Relaxed surfaces of Tl2NbV5O16 (P-1)

Miller indices refer to the conventional cell with roughly a = 14.8 Å, b = 5.5 Å, c = 8.9 Å, alpha = 92.0°, beta = 90.1°, gamma = 90.0°. A slab's termination, or an adsorbate's site, needn't be the most stable one. Unless it was free, the lattice is the bulk crystal's, which may come from another functional.

A (-212) slab (8 Nb, 128 O, 16 Tl and 40 V atoms), relaxed in r2SCAN with the first 80 atoms held:
192
Lattice="14.3675 0 0 5.7131 16.1953 0 0 0 27.2297" pbc="T T F"
O 9.385 1.788 11.432
O 12.02 13.931 11.351
O 7.146 0.352 11.542
Tl 15.819 14.475 11.563
Tl 15.078 3.009 11.831
O 16.084 5.45 11.776
Nb 10.422 10.059 11.844
O 14.652 12.074 11.82
V 7.702 2.05 11.914
V 11.106 2.073 11.871
O 7.225 6.613 11.854
O 8.536 9.502 11.888
V 6.864 9.975 11.895
O 12.294 10.701 11.883
O 5.035 5.166 12.015
V 8.506 5.519 12.045
V 4.484 3.542 12.067
O 7.954 3.895 12.097
V 5.288 7.011 12.198
V 16.251 6.988 12.241
O 6.409 14.555 12.229
V 11.838 15.282 12.217
O 10.167 15.754 12.224
O 5.764 2.448 12.258
O 11.273 3.611 12.336
Tl 12.28 6.052 12.281
O 18.418 13.182 12.292
Nb 8.28 15.197 12.268
Tl 17.251 10.781 12.549
O 5.844 8.709 12.57
O 3.604 7.273 12.68
O 6.683 11.325 12.761
V 13.623 11.301 12.83
O 11.553 1.048 13.13
O 9.974 11.485 13.162
O 3.441 3.295 13.304
O 10.755 8.837 13.361
O 14.436 9.925 13.519
O 2.083 0.358 13.572
O 7.94 1.767 13.625
O 9.378 5.868 13.604
O 15.236 7.277 13.658
O 8.596 13.905 13.711
O 13.877 4.339 13.925
O 12.277 14.992 13.868
O 5.766 6.586 14.1
O 13.058 12.345 14.067
V 9.409 12.529 14.4
O 16.349 12.505 14.468
O 13.714 0.361 14.55
Tl 5.78 13.049 14.68
O 17.187 15.12 14.66
Tl 5.039 1.583 14.949
O 6.045 4.023 14.894
O 4.614 10.648 14.938
V 1.067 0.646 14.988
V 12.03 0.624 15.031
O 11.554 5.186 14.972
O 12.865 8.076 15.006
V 11.193 8.548 15.012
Nb 14.751 8.632 14.962
O 16.622 9.275 15.001
O 9.364 3.739 15.132
V 8.812 2.115 15.184
O 12.283 2.468 15.215
V 12.835 4.092 15.163
V 9.617 5.584 15.316
O 10.738 13.128 15.347
V 16.167 13.855 15.335
O 14.495 14.327 15.342
O 10.093 1.021 15.375
Tl 2.241 4.625 15.398
V 6.213 5.561 15.359
O 8.379 11.755 15.41
Nb 12.609 13.771 15.386
O 1.234 2.185 15.454
O 10.173 7.282 15.687
Tl 7.213 9.354 15.667
O 7.933 5.846 15.797
O 11.011 9.898 15.879
O 15.558 5.211 6.46
Tl 10.067 15.62 7.232
O 7.862 3.525 7.65
Tl 12.993 4.783 7.621
O 4.891 11.119 7.592
O 3.234 3.839 7.679
O 17.013 15.909 7.678
O 8.328 0.805 7.928
V 1.917 5.249 7.889
O 11.402 8.098 7.857
O 16.656 12.185 7.905
O 12.23 2.282 7.978
O 6.261 6.746 8.035
O 5.477 2.038 8.107
Tl 8.789 5.96 8.207
O 3.52 6.341 8.169
V 7.304 2.201 8.384
O 15.394 7.029 8.393
V 17.578 10.98 8.355
O 7.82 15.139 8.359
O 2.906 1.467 8.539
O 16.526 9.488 8.52
V 15.449 15.952 8.472
O 7.747 12.043 8.698
O 10.262 13.419 8.656
O 14.359 0.654 8.821
V 4.108 2.956 8.79
V 5.035 6.183 8.932
Nb 12.393 0.873 8.97
O 15.306 4.479 8.962
O 14.885 14.485 8.95
V 1.703 0.339 9.088
O 5.224 4.483 9.127
Nb 5.939 11.635 9.078
V 15.359 8.422 9.225
O 13.76 9.057 9.199
V 12.122 8.114 9.287
Tl 13.073 12.508 9.428
V 9.171 12.707 9.637
O 12.527 6.564 9.672
O 10.448 0.454 9.823
O 18.228 11.307 9.867
O 5.601 13.265 9.857
O 7.373 2.453 10.027
O 6.336 10.203 10.225
O 9.954 11.373 10.392
O 3.652 3.059 10.506
O 5.018 7.17 10.494
O 12.369 1.918 10.64
O 11.013 8.783 10.552
O 18.432 15.355 10.668
O 2.04 0.191 10.795
O 9.525 5.726 10.789
O 15.807 8.084 10.929
O 8.686 13.778 10.888
V 19.342 14.131 11.31
V 3.689 9.698 15.919
O 14.346 10.052 16.341
O 7.225 15.746 16.301
O 7.793 1.909 16.441
O 15.279 7.443 16.435
O 4.95 5.717 16.59
O 4.6 8.474 16.561
O 12.3 0.465 16.735
O 13.667 4.575 16.724
O 12.018 15.047 16.678
O 13.077 12.456 16.838
O 16.696 13.626 17.005
O 9.946 5.181 17.202
O 6.87 7.18 17.407
O 17.43 10.565 17.373
O 4.804 12.523 17.363
O 4.791 1.07 17.558
V 13.86 11.123 17.593
Tl 9.958 11.322 17.802
V 10.91 15.716 17.942
O 9.272 14.773 18.031
V 7.673 15.408 18.005
O 12.095 3.151 18.102
V 15.616 7.295 18.141
Nb 17.093 12.195 18.152
V 12.283 1.451 18.297
O 2.012 3.155 18.268
Nb 4.925 6.762 18.26
O 8.146 9.345 18.28
V 13.211 4.678 18.44
O 2.959 6.98 18.409
O 15.285 11.786 18.531
O 12.77 10.411 18.574
O 14.413 6.167 18.69
O 6.505 14.342 18.71
O 1.924 0.605 18.836
V 10.014 5.433 18.846
V 7.582 7.877 18.757
O 15.211 8.69 18.871
V 5.454 12.85 18.875
Tl 8.529 1.674 19.023
O 13.798 1.293 19.061
O 11.842 5.596 19.123
O 11.057 0.888 19.195
V 1.034 2.385 19.341
O 5.088 5.353 19.252
O 8.991 6.829 19.301
O 6.376 11.645 19.325
O 11.63 15.732 19.373
Tl 4.326 2.852 19.609
O 14.084 3.796 19.551
O 9.456 4.109 19.58
O 6.018 7.921 19.551
O 18.141 12.711 19.638
Tl 12.965 8.21 19.997
O 1.76 2.423 20.769

A (101) slab (4 Nb, 64 O, 8 Tl and 20 V atoms), relaxed in r2SCAN with the first 60 atoms held:
96
Lattice="5.5222 0 0 0.1424 17.2646 0 0 0 32.4066" pbc="T T F"
V 4.755 17.156 11.734
O 3.184 5.974 12.036
O 1.904 2.18 12.12
O 0.335 6.058 12.109
O 0.6 9.395 12.224
O 3.319 9.42 12.313
O 3.294 13.861 12.484
O 0.491 13.886 12.574
O 4.567 3.835 12.677
O 0.755 17.222 12.689
O 3.286 0.041 12.762
V 1.858 6.125 13.063
O 1.898 11.55 13.362
V 1.912 13.265 13.359
V 1.729 1.012 13.571
Nb 1.923 9.584 13.683
O 1.929 7.658 13.937
O 1.854 4.909 14.128
V 4.55 3.069 14.212
O 0.502 2.008 14.327
O 3.156 2.131 14.432
O 1.95 13.865 14.881
O 0.49 9.84 15.019
Tl 4.733 14.96 14.999
O 2.078 17.159 14.999
O 3.233 9.89 15.118
O 4.663 12.229 15.069
O 4.605 4.157 15.434
V 4.661 10.722 15.651
Tl 4.707 6.874 15.887
Tl 1.981 3.798 16.52
V 2.17 17.214 16.756
O 2.083 6.514 16.973
O 3.456 0.782 17.289
O 2.167 15.708 17.338
O 0.676 0.832 17.387
O 4.753 10.778 17.407
Tl 2.098 12.977 17.407
O 4.881 14.072 17.525
O 3.533 8.541 17.974
O 0.664 8.664 18.079
V 2.138 7.603 18.194
O 4.834 5.763 18.279
O 4.76 3.014 18.469
Nb 4.766 1.088 18.724
V 4.96 9.66 18.835
V 4.918 14.671 19.048
O 4.933 16.386 19.044
V 4.831 4.547 19.344
O 3.402 10.631 19.645
O 2.122 6.837 19.73
O 0.554 10.714 19.718
O 0.818 14.051 19.833
O 3.537 14.076 19.922
O 3.37 1.252 20.093
O 0.567 1.277 20.183
O 0.831 4.614 20.298
O 4.785 8.491 20.286
O 3.505 4.697 20.371
V 2.076 10.781 20.672
O 1.849 11.999 7.76
O 1.947 14.731 7.759
Tl 4.681 11.152 7.91
V 1.963 13.364 8.671
O 1.919 2.049 9.391
Tl 1.946 16.546 9.528
O 3.464 13.349 9.644
O 0.624 13.461 9.836
O 4.658 9.518 9.87
O 3.368 4.141 10.362
O 0.471 4.091 10.49
V 1.969 3.057 10.616
O 4.612 1.135 10.715
O 4.674 15.654 10.835
Nb 4.7 13.638 11.086
V 4.697 4.878 11.36
V 4.703 9.991 11.428
O 4.721 11.712 11.472
O 2.11 16.225 20.935
V 1.986 0.681 20.978
V 1.991 5.794 21.046
Nb 2.131 14.299 21.32
O 2.157 12.283 21.572
O 2.077 9.537 21.692
V 4.72 7.615 21.79
O 0.696 6.581 21.916
O 3.32 6.531 22.045
O 2.031 1.154 22.536
O 0.685 14.476 22.57
O 3.367 14.588 22.763
Tl 4.885 11.39 22.879
O 4.769 8.623 23.015
V 4.868 14.572 23.735
Tl 2.15 16.784 24.497
O 4.884 13.206 24.648
O 4.982 15.938 24.647

A (001) slab (4 Nb, 64 O, 8 Tl and 20 V atoms), relaxed in r2SCAN with the first 70 atoms held:
96
Lattice="5.5222 0 0 -0.0757 14.7267 0 0 0 36.0394" pbc="T T F"
Tl 4.195 8.871 11.855
O 4.248 4.232 12.072
O 1.386 14.179 12.111
O 0.055 1.86 12.642
O 2.858 1.885 12.552
O 1.571 8.002 12.6
O -0.022 11.858 12.645
O 2.721 11.851 12.756
V 1.476 0.923 12.993
O 4.322 6.684 13.329
V 4.319 5.093 13.613
V 4.149 12.288 13.642
O 4.152 13.878 13.922
V 1.626 8.303 14.208
O 0.319 4.657 14.464
O 3.021 9.22 14.504
O 1.513 0.649 14.607
O 2.993 4.691 14.57
O 0.152 9.271 14.658
O 1.61 6.854 15.126
O 4.241 11.428 15.174
Tl 4.296 1.526 15.274
V 1.435 5.103 15.765
V 4.448 9.733 15.82
Tl 1.586 13.31 16.311
O 1.642 3.408 16.41
O 4.273 7.983 16.458
O 0.208 5.565 16.927
O 2.89 10.146 17.014
O 4.369 14.187 16.977
O 2.862 5.616 17.08
O 0.042 10.18 17.12
V 4.257 6.533 17.376
O 1.731 0.958 17.662
V 1.733 2.548 17.942
V 1.564 9.743 17.971
O 1.56 8.152 18.255
V 4.407 13.913 18.591
O 3.162 2.986 18.828
O 0.383 2.978 18.939
O 0.306 12.977 18.942
O 4.311 6.834 18.985
O 3.025 12.952 19.032
O 4.496 0.657 19.474
O 1.635 10.604 19.512
Tl 1.688 5.966 19.729
Nb 4.472 2.506 20.216
Nb 1.629 12.385 20.289
Tl 4.413 8.925 20.776
O 4.466 4.287 20.993
O 1.605 14.234 21.031
O 3.076 1.939 21.473
O 1.79 8.057 21.52
O 0.273 1.914 21.563
O 0.196 11.913 21.566
O 2.939 11.905 21.676
V 1.694 0.978 21.914
O 4.54 6.739 22.25
V 4.537 5.148 22.533
V 4.367 12.343 22.562
O 4.37 13.933 22.843
V 1.844 8.358 23.128
O 0.537 4.711 23.385
O 3.239 9.275 23.425
O 1.731 0.704 23.527
O 3.211 4.745 23.491
O 0.37 9.326 23.578
O 1.828 6.908 24.047
O 4.459 11.483 24.095
Tl 4.515 1.581 24.194
Tl 1.318 14.447 6.991
O 1.445 2.252 7.49
O 4.169 14.087 8.146
V 1.524 2.054 9.109
O 1.541 0.418 9.354
V 4.175 13.726 9.723
O 2.974 2.774 9.868
O 0.14 2.761 9.989
O 0.055 12.643 10.065
O 2.812 12.606 10.132
O 4.27 0.391 10.67
Nb 4.259 2.507 11.215
Nb 1.404 12.535 11.402
V 1.706 5.361 24.654
V 4.628 9.872 24.826
O 4.507 7.806 25.324
O 0.416 5.423 25.838
O 3.02 5.34 25.881
O 3.238 10.051 25.932
O 0.278 10.15 26.063
V 4.447 6.416 26.231
O 1.758 7.853 26.705
V 1.806 9.493 26.824
O 4.442 6.764 27.817
O 1.925 9.802 28.419
Tl 2.041 7.251 29.059

A (4-10) slab (8 Nb, 128 O, 16 Tl and 40 V atoms), relaxed in r2SCAN with the first 70 atoms held:
192
Lattice="8.9234 0 0 -0.6285 26.4775 0 0 0 27.1196" pbc="T T F"
O 5.802 5.225 11.319
V -0.279 17.021 11.576
Nb 4.564 3.743 11.734
O 3.021 13.745 11.709
O 1.331 0.385 11.788
O 7.193 0.665 11.95
O 6.29 13.685 11.888
V 1.41 13.92 11.943
O 1.074 15.581 11.932
V 2.943 0.544 12.023
O 5.313 22.14 11.999
V 5.715 23.833 12.026
O 3.344 2.238 12.05
O 7.584 8.796 12.117
V 7.248 10.458 12.107
O 1.465 23.713 12.099
O 2.367 10.692 12.161
O 5.637 10.632 12.34
Nb 4.094 20.635 12.315
O 7.327 23.993 12.261
V 0.013 7.357 12.473
O 1.343 6.212 12.711
O 2.856 19.152 12.73
O 5.98 2.954 12.849
O 7.486 15.928 12.795
Tl 4.962 7.952 13.083
O 0.361 17.807 13.094
Tl 8.067 21.209 13.074
O 3.776 4.709 13.224
V 6.564 14.58 13.206
O 4.823 24.641 13.248
V 6.903 1.544 13.273
O 8.156 11.299 13.294
O 7.802 6.567 13.549
O 5.469 19.897 13.531
O 0.991 13.223 13.571
O 2.695 26.37 13.589
O 0.636 8.491 13.825
V 1.89 18.245 13.847
V 2.229 5.21 13.913
O 5.017 15.081 13.896
O 3.342 21.626 13.872
O 8.432 1.983 14.026
Tl 3.831 11.838 14.037
Tl 0.098 25.058 14.046
O 1.307 3.862 14.325
O 2.813 16.836 14.27
O 5.937 0.638 14.389
O 7.45 13.578 14.408
V -0.144 12.433 14.646
O 3.156 9.157 14.78
Nb 4.07 25.632 14.805
O 0.837 22.274 14.859
O 6.425 9.097 14.959
V 1.545 9.332 15.013
O 1.209 10.993 15.002
O 6.699 22.555 15.02
O 5.448 17.552 15.07
V 5.85 19.245 15.097
V 2.45 22.434 15.093
O 2.851 24.127 15.12
O 7.719 4.209 15.188
V 7.383 5.87 15.177
O 2.502 6.104 15.231
O 1.6 19.125 15.17
O 7.462 19.405 15.331
O 5.772 6.045 15.41
Nb 4.229 16.047 15.385
V 0.148 2.769 15.544
O 2.991 14.564 15.801
O 4.65 8.886 7.29
O 2.875 3.511 7.443
O 7.861 21.98 7.609
O 0.068 17.691 7.717
O 3.685 0.136 7.837
O 5.319 2.345 7.807
Tl 5.127 21.884 7.807
O 4.667 24.257 7.79
O 0.917 12.234 7.906
V 3.623 1.896 8.003
O 7.779 10.48 7.974
O 0.399 14.954 8.019
O 6.501 15.474 8
O 3.325 6.42 8.21
O 2.635 17.845 8.343
O 0.905 20.208 8.51
Tl 0.327 7.657 8.617
O 2.988 13.974 8.564
V 2.728 4.79 8.673
Nb 4.332 7.995 8.703
V 1.404 13.666 8.68
V 1.123 18.376 8.684
V 7.722 14.887 8.837
O 7.482 13.116 8.864
O 6.118 18.174 8.943
V -0.359 21.314 8.892
O 1.163 5.012 8.951
O 7.125 5.048 8.977
V 8.421 11.507 8.985
O 8.016 2.146 9.074
Nb 4.05 25.311 9.063
O 6.163 0.166 9.153
V 6.413 1.87 9.155
O 3.096 1.991 9.49
O 5.987 7.472 9.492
Tl 4.204 16.257 9.462
O 2.675 23.933 9.614
O 0.984 10.536 9.74
O 7.297 20.514 9.818
O 3.474 9.169 9.942
O 0.267 22.564 9.953
Tl 4.92 12.308 10.106
Tl 7.999 25.6 10.079
O 3.464 4.485 10.229
V 6.795 6.033 10.179
V 6.352 19.064 10.239
O 7.932 15.829 10.294
O 5.638 2.699 10.416
O 0.805 13.351 10.358
O 0.699 17.816 10.419
O 7.526 11.131 10.516
O 5.318 24.423 10.467
V 1.836 22.941 10.733
V 2.024 9.768 10.85
O 4.806 19.583 10.815
O 3.19 26.244 10.819
O 8.305 6.538 10.927
Tl 0.526 3.033 11.106
O 2.754 21.517 11.131
O 1.183 8.348 11.279
O 7.234 18.164 11.451
O 1.559 1.626 15.669
O 7.61 11.442 15.84
Tl 8.266 16.757 16.014
O 5.41 24.75 15.989
O 0.487 13.252 16.193
O 3.987 0.207 16.304
V 6.769 10.022 16.27
O 4.975 20.023 16.3
V 6.328 23.326 16.386
O 1.267 8.659 16.604
O 8.094 1.974 16.701
O 3.155 17.091 16.703
O 2.847 21.844 16.653
O 0.861 3.961 16.825
O 7.988 6.438 16.761
V 2.441 0.726 16.881
V 1.998 13.756 16.94
O 5.328 15.305 16.891
Tl 3.872 7.482 17.013
Tl 0.165 20.667 17.041
O 5.319 10.621 17.177
O 7.898 23.703 17.166
O 0.868 25.754 17.302
O 7.809 9.253 17.379
O 5.49 22.334 17.506
O 2.806 12.318 17.628
O 5.697 17.798 17.629
Tl 4.589 3.533 17.658
O 0.777 17.644 18.045
V 2.38 17.919 17.965
O 2.63 19.624 17.966
V 0.372 8.283 18.135
O 1.668 14.741 18.143
Nb 4.114 20.957 18.056
O 2.674 1.616 18.176
O 7.63 14.777 18.169
V -0.4 24.954 18.227
V 1.071 4.903 18.283
O 1.31 6.673 18.256
V 7.669 1.414 18.435
V 7.389 6.124 18.44
Nb 4.461 11.794 18.417
V 6.065 15 18.447
Tl 8.466 12.133 18.503
O 5.805 5.816 18.556
O 7.26 26.059 18.61
O 6.158 1.945 18.776
O 5.468 13.37 18.91
O 2.292 4.316 19.12
O 8.394 4.836 19.101
O 1.014 9.31 19.146
V 5.17 17.894 19.117
O 7.876 7.555 19.213
O 3.474 17.444 19.313
O 5.108 19.654 19.282
O 3.498 22.01 19.329
Tl 3.037 24.383 19.312
O 8.725 2.099 19.402
O 0.304 24.287 19.511
O 5.918 16.278 19.677
O 4.143 10.903 19.83

A (10-1) slab (4 Nb, 64 O, 8 Tl and 20 V atoms), relaxed in r2SCAN with the first 58 atoms held:
96
Lattice="5.5222 0 0 -0.2938 17.171 0 0 0 32.0984" pbc="T T F"
O 5.282 11.72 11.842
O 2.503 11.656 11.932
O 3.984 15.773 11.857
O 2.802 8.5 12.06
O -0.01 4.119 12.23
O -0.066 8.464 12.217
O 2.644 4.083 12.388
O 2.944 0.927 12.516
O 0.165 0.863 12.606
O 1.168 13.981 12.591
V 3.931 11.57 12.917
V 4.038 4.713 13.118
O 4.055 6.428 13.086
V 4.23 8.255 13.45
Nb 3.96 16.968 13.452
O 4.023 10.039 13.779
O 3.933 12.783 13.982
V 1.182 14.779 14.109
O 2.564 15.83 14.232
O -0.239 15.762 14.295
O 4.093 4.134 14.648
O 1.342 5.64 14.71
O 2.672 7.987 14.685
Tl 1.469 3.005 14.833
O 5.346 7.962 14.793
O 4.248 0.914 15.041
V 1.346 7.147 15.294
O 1.219 13.707 15.345
Tl 1.368 11.057 15.728
Tl 4.003 14.11 16.371
V 4.319 0.849 16.804
O 4.151 11.46 16.753
O 1.417 7.082 17.058
O 0.319 0.034 17.305
Tl 4.195 4.99 17.265
O 2.993 0.009 17.413
O 4.322 2.356 17.389
O 1.571 3.862 17.45
O 0.088 9.405 17.803
O 2.807 9.337 17.867
V 4.188 10.388 17.99
O 1.437 12.384 18.116
O 1.348 15.128 18.319
Nb 1.411 8.199 18.647
V 1.141 16.912 18.649
O 1.61 1.568 19.012
V 1.626 3.283 18.981
V 1.44 13.597 19.182
O -0.022 7.133 19.492
O 4.202 11.185 19.508
O 2.721 7.069 19.583
O 3.021 3.913 19.71
O 0.152 3.877 19.868
O -0.086 16.702 19.881
O 2.568 16.666 20.039
O 1.386 9.394 20.241
O 2.868 13.51 20.166
O 0.089 13.446 20.257
O 3.951 5.501 7.529
V 4.037 5.478 9.121
O 3.93 15.998 9.15
Tl 4.016 9.346 9.531
Tl 4.15 2.072 9.643
O 0.034 4.554 9.645
O 4.045 7.012 9.75
O 2.684 4.512 9.797
O 1.316 8.598 9.839
O -0.146 13.843 10.127
O 2.601 13.784 10.19
V 3.972 14.943 10.328
O 1.203 16.894 10.523
O 1.363 2.456 10.608
V 1.228 4.384 10.905
Nb 1.189 12.921 11.119
O 1.342 6.176 11.268
V 1.402 7.904 11.308
V 1.505 0.983 11.516
V 4.159 7.013 20.583
V 4.262 0.092 20.79
O 4.323 1.82 20.83
Nb 4.181 12.246 20.98
V 4.437 3.612 21.194
O 4.302 5.539 21.491
O 4.168 8.272 21.575
V 1.399 10.223 21.771
O 2.77 11.382 21.908
O -0.005 11.324 21.972
O 1.62 0.984 22.349
O 2.98 3.484 22.301
O 4.055 16.569 22.259
O 0.108 3.442 22.453
Tl 1.514 5.924 22.456
Tl 1.355 15.821 22.567
O 1.441 9.169 22.948
V 1.627 2.518 22.977
O 1.713 2.495 24.569
